LiVNO (Pmmn)

This crystal was modelled from LiTiNO (Pmmn; itself a constructed crystal) by replacing Ti by V.

Structure relaxed by PBEsol in the program VASP. Relaxed separately: the machine-learned potential PET-OMAD-S.

Computing times, on virtual CPUs of a shared Intel Xeon server
Method | k-points | One run
PBEsol (VASP) | 12×9×6 | 3.2 min on 1 CPU
r2SCAN (VASP) | 12×9×6 | 3.2 min on 2 CPUs
r2SCAN-L (VASP) | 12×9×6 | 1.8 min on 2 CPUs
HSE06 (VASP) | 7×5×4 | 14 min on 16 CPUs
RPA@r2SCAN (VASP) | n/a | 81 min on 16 CPUs
PET-OMAD-S | n/a | under 1 s on 1 CPU
One run is the wall time to compute the 8-atom cell from scratch, at fixed geometry with those k-points, plus any analysis of its bands, orbitals and charges, which differs between methods. The RPA's time for a cell covers about twenty starts of its program, on the primitive cell and several k-meshes, which count as one run.

The density of states is a broadened average over interpolated bands, and can be 20% or more from the value at the Fermi level itself.

The crystal is orthorhombic (Pmmn). Its primitive cell in extended XYZ format, in Å:
8
Lattice="2.8289 0 0 0 3.9268 0 0 0 5.9309" pbc="T T T"
Li 0 0 0.584
Li 1.414 1.963 5.347
N 0 1.963 3.674
N 1.414 0 2.257
O 0 1.963 0.911
O 1.414 0 5.02
V 0 0 3.648
V 1.414 1.963 2.283

Property | PBEsol | PET-OMAD-S
Formation energy (eV/atom) | −1.769 | n/a
Volume per atom (Å³) | 8.24 | 8.17
Bulk modulus (GPa) | 175 | 168
Density of states at E_F (states/eV per atom) | 0.35 | n/a
Shear modulus (GPa) | 132 | 119
Debye temperature from elasticity (K) | 888 | 845
Highest phonon at Γ (cm⁻¹) | 640 | 665

It has no band gap in PBEsol, and the states at the Fermi level are mainly V d.

At 0 K, PBEsol finds no imaginary vibration at the zone centre, though PET-OMAD-S finds a vibration that is very soft or unstable. The RPA's numerical error is about 5 meV per atom in a crystal with a clear gap and 15 in one without, or at times three times that, so it doesn't resolve smaller differences. In RPA@r2SCAN (VASP), at the PBEsol geometry and so with some strain energy, this crystal's formation energy from the elements is −1.683 eV/atom.